Relaxed structures: P63mc ZnO(11-20) on R-3m RbLaO2(10-14)

2 cells of ZnO(11-20) on 2 of RbLaO2(10-14), with [1-10-1] along [1-210]; the film is strained by +4.1% and −4.4% in the plane and +0.6% along its normal. The learned potential PET-MAD placed the film on the substrate, for up to three pairs of terminations. DFT then relaxed up to 6 Å on each side of the interface, with the rest of the substrate held and the rest of the film rigid, and the same atoms of each slab alone.

The interface (14 La, 84 O, 14 Rb and 56 Zn atoms), relaxed in r2SCAN+rVV10:
168
Lattice="7.4447 0 0 0 7.7844 0 0 0 53.76" pbc="T T F"
Rb 0.004 4.903 6.995
Rb 3.726 4.903 6.995
O 1.86 7.276 7.197
O 5.582 7.276 7.197
La 3.721 0.943 7.313
La 7.443 0.943 7.313
O 1.861 2.611 7.495
O 5.583 2.611 7.495
O 0.003 1.218 9.637
O 3.725 1.218 9.637
La 1.858 2.841 9.864
La 5.581 2.841 9.864
Rb 1.865 6.656 9.931
Rb 5.587 6.656 9.931
O 0 4.396 10.142
O 3.722 4.396 10.142
O 1.861 2.97 12.355
O 5.583 2.97 12.355
Rb 0 0.664 12.593
Rb 3.722 0.664 12.593
La 0 4.557 12.593
La 3.722 4.557 12.593
O 1.861 6.144 12.83
O 5.583 6.144 12.83
O 0 4.75 15.042
O 3.722 4.75 15.042
Rb 1.861 2.445 15.28
Rb 5.583 2.445 15.28
La 1.861 6.337 15.28
La 5.583 6.337 15.28
O 0 0.139 15.518
O 3.722 0.139 15.518
O 1.861 6.53 17.73
O 5.583 6.53 17.73
La 0 0.332 17.968
La 3.722 0.332 17.968
Rb 0 4.224 17.968
Rb 3.722 4.224 17.968
O 1.861 1.919 18.206
O 5.583 1.919 18.206
O 0.005 0.522 20.39
O 3.708 0.523 20.392
La 1.86 2.085 20.659
La 5.589 2.103 20.66
Rb 1.88 5.98 20.676
Rb 5.588 6.012 20.692
O 0.024 3.667 20.92
O 3.683 3.665 20.91
O 5.57 2.298 23.059
Rb 3.796 0.044 23.293
O 1.858 2.202 23.335
Rb 0.172 7.707 23.257
La 3.76 3.855 23.374
La 7.413 3.909 23.378
O 1.827 5.417 23.527
O 5.575 5.412 23.627
Zn 1.759 2.255 25.432
Zn 2.233 5.56 25.48
Zn 5.392 6.123 25.49
O 7.375 3.049 25.598
O 3.053 3.704 25.622
O 6.64 7.62 25.623
O 3.61 6.879 25.669
Zn 6.123 1.631 25.775
O 1.752 1.147 27.045
Zn 3.541 0.285 27.148
O 5.516 5.026 27.14
O 1.157 5.651 27.109
Zn 0.404 7.465 27.13
O 4.846 1.782 27.193
Zn 4.144 3.627 27.205
Zn 7.285 4.206 27.188
Zn 1.683 2.236 28.715
Zn 2.273 5.535 28.745
Zn 5.4 6.162 28.747
Zn 5.994 1.62 28.804
O 7.341 3.063 28.779
O 3 3.707 28.792
O 3.61 6.98 28.796
O 6.761 7.597 28.775
Zn 3.526 0.316 30.397
O 1.745 1.148 30.362
O 4.874 1.759 30.397
Zn 4.133 3.587 30.388
Zn 7.261 4.201 30.385
O 5.477 5.035 30.372
O 1.165 5.643 30.373
Zn 0.422 7.465 30.39
Zn 5.987 1.622 32.001
Zn 1.665 2.248 32.001
O 7.33 3.082 32.002
O 3.026 3.692 32.001
Zn 2.264 5.514 32.001
Zn 5.388 6.14 32.001
O 3.607 6.974 32.002
O 6.749 7.585 32.001
Zn 3.527 0.302 33.627
O 1.746 1.136 33.627
O 4.888 1.746 33.626
Zn 4.125 3.568 33.627
Zn 7.249 4.194 33.627
O 5.469 5.028 33.627
O 1.165 5.638 33.626
Zn 0.403 7.46 33.627
Zn 5.987 1.622 35.252
Zn 1.665 2.248 35.252
O 7.33 3.082 35.253
O 3.026 3.692 35.252
Zn 2.264 5.514 35.252
Zn 5.388 6.14 35.252
O 3.607 6.974 35.253
O 6.749 7.585 35.252
Zn 3.527 0.302 36.878
O 1.746 1.136 36.878
O 4.888 1.746 36.877
Zn 4.125 3.568 36.878
Zn 7.249 4.194 36.878
O 5.469 5.028 36.878
O 1.165 5.638 36.877
Zn 0.403 7.46 36.878
Zn 5.987 1.622 38.503
Zn 1.665 2.248 38.503
O 7.33 3.082 38.504
O 3.026 3.692 38.503
Zn 2.264 5.514 38.503
Zn 5.388 6.14 38.503
O 3.607 6.974 38.504
O 6.749 7.585 38.503
Zn 3.527 0.302 40.129
O 1.746 1.136 40.129
O 4.888 1.746 40.128
Zn 4.125 3.568 40.129
Zn 7.249 4.194 40.129
O 5.469 5.028 40.129
O 1.165 5.638 40.128
Zn 0.403 7.46 40.129
Zn 5.987 1.622 41.754
Zn 1.665 2.248 41.754
O 7.33 3.082 41.755
O 3.026 3.692 41.754
Zn 2.264 5.514 41.754
Zn 5.388 6.14 41.754
O 3.607 6.974 41.755
O 6.749 7.585 41.754
Zn 3.524 0.328 43.348
Zn 7.247 4.22 43.348
O 1.737 1.153 43.382
O 4.908 1.743 43.389
Zn 4.147 3.561 43.357
O 5.459 5.045 43.382
O 1.186 5.635 43.389
Zn 0.425 7.453 43.357
Zn 6.036 1.593 45.04
Zn 1.628 2.283 45.034
O 7.305 3.112 44.993
O 3.037 3.667 44.994
Zn 2.314 5.485 45.04
Zn 5.35 6.175 45.034
O 3.582 7.004 44.993
O 6.76 7.56 44.994
Zn 3.486 0.599 46.365
Zn 4.397 3.514 46.389
Zn 7.209 4.491 46.365
Zn 0.675 7.407 46.389
O 1.708 1.145 46.604
O 4.924 1.736 46.624
O 5.43 5.037 46.604
O 1.202 5.628 46.624

The strained slab of P63mc ZnO(11-20) alone (56 O and 56 Zn atoms), relaxed in r2SCAN+rVV10:
112
Lattice="7.4447 0 0 0 7.7844 0 0 0 34.56" pbc="T T F"
O 7.248 2.959 6.745
O 3.019 3.55 6.724
O 3.526 6.85 6.746
O 6.742 7.441 6.724
Zn 6.214 1.436 6.96
Zn 1.582 2.414 6.985
Zn 2.491 5.328 6.96
Zn 5.304 6.306 6.985
Zn 3.445 0.205 8.316
Zn 4.131 3.406 8.308
Zn 7.167 4.097 8.316
Zn 0.409 7.299 8.308
O 1.677 1.034 8.358
O 4.854 1.589 8.357
O 5.399 4.927 8.357
O 1.131 5.481 8.357
Zn 5.966 1.481 9.993
Zn 1.619 2.143 10.003
O 7.276 2.967 9.968
O 3.005 3.555 9.959
Zn 2.244 5.373 9.992
Zn 5.341 6.035 10.003
O 3.553 6.859 9.967
O 6.727 7.447 9.96
Zn 3.484 0.175 11.593
O 1.701 1.006 11.598
O 4.845 1.612 11.596
Zn 4.09 3.433 11.589
Zn 7.206 4.067 11.593
O 5.423 4.898 11.598
O 1.123 5.504 11.596
Zn 0.368 7.325 11.59
Zn 5.948 1.493 13.213
Zn 1.627 2.119 13.213
O 7.291 2.953 13.214
O 2.988 3.563 13.213
Zn 2.226 5.385 13.213
Zn 5.349 6.011 13.213
O 3.569 6.845 13.214
O 6.71 7.455 13.213
Zn 3.488 0.173 14.839
O 1.708 1.007 14.839
O 4.849 1.617 14.838
Zn 4.087 3.439 14.839
Zn 7.21 4.065 14.839
O 5.43 4.899 14.839
O 1.127 5.509 14.838
Zn 0.364 7.331 14.839
Zn 5.948 1.493 16.464
Zn 1.627 2.119 16.464
O 7.291 2.953 16.465
O 2.988 3.563 16.464
Zn 2.226 5.385 16.464
Zn 5.349 6.011 16.464
O 3.569 6.845 16.465
O 6.71 7.455 16.464
Zn 3.488 0.173 18.09
O 1.708 1.007 18.09
O 4.849 1.617 18.09
Zn 4.087 3.439 18.09
Zn 7.21 4.065 18.09
O 5.43 4.899 18.09
O 1.127 5.509 18.09
Zn 0.364 7.331 18.09
Zn 5.948 1.493 19.715
Zn 1.627 2.119 19.715
O 7.291 2.953 19.716
O 2.988 3.563 19.715
Zn 2.226 5.385 19.715
Zn 5.349 6.011 19.715
O 3.569 6.845 19.716
O 6.71 7.455 19.715
Zn 3.488 0.172 21.341
O 1.708 1.007 21.341
O 4.849 1.617 21.34
Zn 4.087 3.439 21.341
Zn 7.21 4.065 21.341
O 5.43 4.899 21.341
O 1.127 5.509 21.34
Zn 0.364 7.331 21.341
Zn 5.948 1.493 22.966
Zn 1.627 2.119 22.966
O 7.291 2.953 22.967
O 2.988 3.563 22.966
Zn 2.226 5.385 22.966
Zn 5.349 6.011 22.966
O 3.569 6.845 22.967
O 6.71 7.455 22.966
Zn 3.486 0.199 24.56
O 1.698 1.023 24.594
O 4.87 1.613 24.601
Zn 4.109 3.432 24.569
Zn 7.208 4.091 24.56
O 5.42 4.916 24.594
O 1.147 5.506 24.601
Zn 0.386 7.324 24.569
Zn 1.589 2.154 26.246
O 7.266 2.983 26.205
O 2.999 3.538 26.206
Zn 5.311 6.046 26.246
O 3.544 6.875 26.205
O 6.721 7.431 26.206
Zn 5.997 1.464 26.252
Zn 2.275 5.356 26.252
Zn 3.448 0.47 27.577
Zn 4.359 3.385 27.601
Zn 7.17 4.362 27.577
Zn 0.636 7.277 27.601
O 1.669 1.016 27.816
O 4.885 1.607 27.836
O 5.392 4.908 27.816
O 1.163 5.499 27.836
